Relaxed structures: Fm-3m TiN(100) on I41/amd Mo2N(001)

10 cells of TiN(100) on 5 of Mo2N(001), with [021] along [120]; the film is strained by +0.5% and +0.5% in the plane and +0.0% along its normal. The learned potential PET-MAD placed the film on the substrate, for up to three pairs of terminations. DFT then relaxed up to 6 Å on each side of the interface, with the rest of the substrate held and the rest of the film rigid, and the same atoms of each slab alone.

The interface (60 Mo, 90 N and 60 Ti atoms), relaxed in r2SCAN+rVV10:
210
Lattice="4.2552 8.5105 0 -8.5105 4.2552 0 0 0 38.4" pbc="T T F"
N -0.026 2.052 7.676
N -4.282 6.308 7.676
N -0.026 6.307 7.676
N -4.282 10.563 7.676
N -0.026 10.563 7.676
Mo -2.152 2.256 7.971
Mo -4.269 4.224 8.018
Mo -0.014 4.224 8.018
Mo -6.408 6.511 7.971
Mo -2.152 6.511 7.971
Mo 2.103 6.511 7.971
Mo -4.269 8.479 8.018
Mo -0.014 8.479 8.018
Mo -2.152 10.767 7.971
Mo -4.269 12.735 8.018
Mo -6.407 4.263 9.728
Mo -2.151 4.263 9.728
Mo 2.104 4.263 9.728
Mo -2.151 8.518 9.728
Mo 2.104 8.518 9.728
Mo -0.029 2.08 9.845
Mo -4.285 6.335 9.845
Mo -0.03 6.335 9.845
Mo -4.285 10.59 9.845
Mo -0.029 10.59 9.845
N -2.166 2.107 9.968
N -6.421 6.362 9.968
N -2.166 6.362 9.968
N 2.089 6.362 9.968
N -2.166 10.617 9.968
Mo -0.034 0.022 11.772
Mo -4.289 4.277 11.772
Mo -0.034 4.277 11.772
Mo -4.289 8.533 11.772
Mo -0.034 8.533 11.772
N -6.433 4.256 11.854
N -2.178 4.256 11.854
N 2.077 4.256 11.854
N -2.178 8.511 11.854
N 2.077 8.511 11.854
Mo -2.111 2.131 12.038
Mo -6.366 6.386 12.038
Mo -2.111 6.386 12.038
Mo 2.145 6.386 12.038
Mo -2.11 10.641 12.038
Mo -4.27 2.136 13.704
Mo 0.018 2.123 13.652
Mo -4.245 6.372 13.68
Mo 0 6.387 13.717
Mo -4.299 10.642 13.662
N -0.002 4.242 13.846
N -4.245 8.513 13.84
N -8.499 4.253 13.873
N -4.255 4.252 13.917
Mo 2.127 4.278 13.938
Mo -2.11 8.494 13.949
N 0.007 8.532 13.868
Mo 2.137 8.499 13.938
Mo -6.367 4.247 13.956
Mo -2.147 4.255 13.958
N 0.008 2.089 15.694
Mo -2.149 6.375 15.669
Mo 2.127 6.386 15.702
N -4.272 10.659 15.728
N -4.251 2.152 15.801
Mo -6.363 6.37 15.823
N -4.262 6.359 15.756
N -0.011 6.391 15.826
Mo -2.135 2.095 15.888
Mo -0.006 4.329 15.945
Mo -4.301 8.487 15.93
Mo -2.143 10.708 15.883
Mo -8.438 4.267 16.011
Mo 0.057 8.477 15.995
Mo -4.283 4.247 16.096
Mo -2.153 8.497 17.562
Mo -0.06 2.411 17.724
Mo -2.061 4.272 17.674
Mo 2.145 4.306 17.686
N -2.097 6.397 17.717
N 2.211 6.387 17.714
Mo -6.587 4.309 17.845
N -6.424 6.405 17.849
Mo -4.074 10.444 17.801
Mo -4.206 6.543 17.878
Mo 2.373 8.468 17.897
Mo 0.029 10.239 17.904
N -2.166 2.15 17.982
Mo 0.004 6.455 17.989
N -1.981 10.697 17.971
N -0.946 3.475 20.048
Ti -2.637 2.233 20.135
N -6.957 4.322 20.07
N -0.539 6.46 20.088
N -3.623 6.866 20.053
N 2.815 8.954 20.101
N -0.137 9.495 20.072
N -3.225 9.862 20.105
N -3.997 3.892 20.234
Ti 0.703 4.716 20.22
Ti -2.36 5.213 20.174
Ti 1.136 7.712 20.249
Ti -1.783 8.159 20.194
Ti -4.853 8.57 20.201
Ti -1.451 11.164 20.174
Ti 0.319 1.704 20.305
Ti -5.3 5.588 20.258
N 2.399 6.036 20.315
N -6.557 7.307 20.269
Ti -4.447 11.579 20.275
N -2.703 2.2 22.239
N -2.287 5.174 22.236
Ti -0.581 6.459 22.249
N -1.867 8.165 22.234
N -1.442 11.133 22.24
N 0.262 1.773 22.298
Ti -1.026 3.475 22.261
Ti -3.975 3.878 22.279
Ti -6.948 4.305 22.303
N 0.687 4.753 22.27
N -5.262 5.601 22.279
Ti 2.407 6.007 22.322
Ti -3.562 6.879 22.26
Ti -6.555 7.337 22.329
N 1.114 7.737 22.286
N -4.842 8.577 22.266
Ti 2.796 9.01 22.293
Ti -0.159 9.476 22.252
Ti -3.144 9.848 22.273
N -4.416 11.553 22.295
Ti -1.85 8.152 24.335
Ti 0.265 1.769 24.357
Ti -2.709 2.195 24.356
N -1.019 3.478 24.383
N -3.985 3.899 24.397
N -6.963 4.326 24.395
Ti 0.671 4.76 24.376
Ti -2.299 5.191 24.354
Ti -5.265 5.598 24.365
N 2.39 6.027 24.421
N -0.586 6.454 24.377
N -3.563 6.878 24.382
N -6.542 7.306 24.414
Ti 1.102 7.742 24.37
Ti -4.825 8.567 24.374
N 2.815 9.005 24.389
N -0.161 9.441 24.379
N -3.139 9.856 24.384
Ti -1.441 11.13 24.35
Ti -4.412 11.569 24.37
N 0.266 1.774 26.469
N -2.713 2.2 26.469
Ti -1.013 3.477 26.497
Ti -3.992 3.903 26.497
Ti -6.971 4.329 26.497
N 0.691 4.753 26.469
N -2.288 5.178 26.469
N -5.266 5.604 26.469
Ti 2.391 6.031 26.497
Ti -0.588 6.456 26.497
Ti -3.567 6.882 26.497
Ti -6.545 7.307 26.497
N 1.117 7.731 26.469
N -1.862 8.157 26.469
N -4.841 8.582 26.469
Ti 2.816 9.009 26.497
Ti -0.162 9.435 26.497
Ti -3.141 9.86 26.497
N -1.437 11.136 26.469
N -4.415 11.561 26.469
Ti 0.264 1.773 28.574
Ti -2.715 2.199 28.574
N -1.011 3.475 28.594
N -3.989 3.901 28.594
N -6.968 4.327 28.594
Ti 0.689 4.752 28.574
Ti -2.289 5.178 28.574
Ti -5.268 5.603 28.574
N 2.394 6.029 28.594
N -0.585 6.454 28.594
N -3.564 6.88 28.594
N -6.542 7.305 28.594
Ti 1.115 7.731 28.574
Ti -1.864 8.156 28.574
Ti -4.842 8.582 28.574
N 2.819 9.007 28.594
N -0.16 9.433 28.594
N -3.138 9.858 28.594
Ti -1.438 11.135 28.574
Ti -4.417 11.561 28.574
Ti -1.011 3.475 30.57
Ti -3.99 3.901 30.57
Ti -6.968 4.326 30.57
Ti 2.393 6.028 30.57
Ti -0.585 6.454 30.57
Ti -3.564 6.879 30.57
Ti -6.543 7.305 30.57
Ti 2.819 9.007 30.57
Ti -0.16 9.433 30.57
Ti -3.138 9.858 30.57
N 0.267 1.775 30.747
N -2.712 2.2 30.747
N 0.693 4.753 30.747
N -2.286 5.179 30.747
N -5.265 5.604 30.747
N 1.118 7.732 30.747
N -1.861 8.158 30.747
N -4.839 8.583 30.747
N -1.435 11.136 30.747
N -4.414 11.562 30.747

The strained slab of Fm-3m TiN(100) alone (60 N and 60 Ti atoms), relaxed in r2SCAN+rVV10:
120
Lattice="4.2552 8.5105 0 -8.5105 4.2552 0 0 0 24" pbc="T T F"
N -1.035 3.563 6.693
N -4.014 3.988 6.693
N -6.992 4.414 6.693
N 2.369 6.116 6.693
N -0.61 6.541 6.693
N -3.588 6.967 6.693
N -6.567 7.392 6.693
N 2.795 9.094 6.693
N -0.184 9.52 6.693
N -3.163 9.946 6.693
Ti 0.242 1.861 6.863
Ti -2.737 2.286 6.863
Ti 0.667 4.84 6.863
Ti -2.312 5.265 6.863
Ti -5.29 5.69 6.863
Ti 1.093 7.818 6.863
Ti -1.886 8.243 6.863
Ti -4.865 8.669 6.863
Ti -1.461 11.222 6.863
Ti -4.44 11.648 6.863
N 0.242 1.861 8.836
N -2.737 2.286 8.836
N 0.667 4.84 8.836
N -2.312 5.265 8.836
N -5.29 5.691 8.836
N 1.093 7.818 8.836
N -1.886 8.244 8.836
N -4.865 8.669 8.836
N -1.46 11.223 8.836
N -4.439 11.648 8.836
Ti -1.035 3.563 8.873
Ti -4.013 3.989 8.873
Ti -6.992 4.414 8.874
Ti 2.37 6.116 8.873
Ti -0.609 6.542 8.873
Ti -3.588 6.968 8.873
Ti -6.567 7.393 8.873
Ti 2.795 9.095 8.874
Ti -0.184 9.52 8.874
Ti -3.163 9.945 8.874
Ti 0.242 1.861 10.921
Ti -2.737 2.286 10.921
Ti 0.667 4.84 10.921
Ti -2.311 5.265 10.921
Ti -5.29 5.691 10.921
Ti 1.093 7.818 10.921
Ti -1.886 8.244 10.921
Ti -4.865 8.669 10.921
Ti -1.46 11.223 10.921
Ti -4.439 11.648 10.921
N -1.035 3.563 10.979
N -4.013 3.989 10.979
N -6.992 4.414 10.979
N 2.37 6.116 10.979
N -0.609 6.542 10.979
N -3.588 6.967 10.979
N -6.567 7.393 10.979
N 2.795 9.095 10.979
N -0.184 9.52 10.979
N -3.163 9.946 10.979
N 0.243 1.86 13.042
N -2.736 2.286 13.042
N 0.669 4.839 13.042
N -2.31 5.265 13.042
N -5.289 5.69 13.042
N 1.094 7.818 13.042
N -1.885 8.243 13.042
N -4.863 8.669 13.042
N -1.459 11.222 13.042
N -4.438 11.648 13.042
Ti -1.036 3.564 13.071
Ti -4.015 3.99 13.071
Ti -6.993 4.415 13.071
Ti 2.368 6.117 13.071
Ti -0.61 6.543 13.071
Ti -3.589 6.968 13.071
Ti -6.568 7.394 13.071
Ti 2.794 9.096 13.071
Ti -0.185 9.521 13.071
Ti -3.164 9.947 13.071
Ti 0.241 1.86 15.148
Ti -2.737 2.286 15.148
Ti 0.667 4.839 15.148
Ti -2.312 5.264 15.148
Ti -5.29 5.69 15.148
Ti 1.093 7.817 15.148
Ti -1.886 8.243 15.148
Ti -4.865 8.668 15.148
Ti -1.461 11.222 15.148
Ti -4.439 11.647 15.148
N -1.033 3.562 15.168
N -4.012 3.988 15.168
N -6.99 4.413 15.168
N 2.371 6.115 15.168
N -0.608 6.541 15.168
N -3.586 6.966 15.168
N -6.565 7.392 15.168
N 2.797 9.094 15.168
N -0.182 9.52 15.168
N -3.161 9.945 15.168
Ti -1.033 3.562 17.144
Ti -4.012 3.987 17.144
Ti -6.991 4.413 17.144
Ti 2.371 6.115 17.144
Ti -0.608 6.541 17.144
Ti -3.586 6.966 17.144
Ti -6.565 7.392 17.144
Ti 2.796 9.094 17.144
Ti -0.182 9.519 17.144
Ti -3.161 9.945 17.144
N 0.245 1.861 17.32
N -2.734 2.287 17.32
N 0.67 4.84 17.32
N -2.308 5.265 17.32
N -5.287 5.691 17.32
N 1.096 7.819 17.32
N -1.883 8.244 17.32
N -4.862 8.67 17.32
N -1.457 11.223 17.32
N -4.436 11.648 17.32
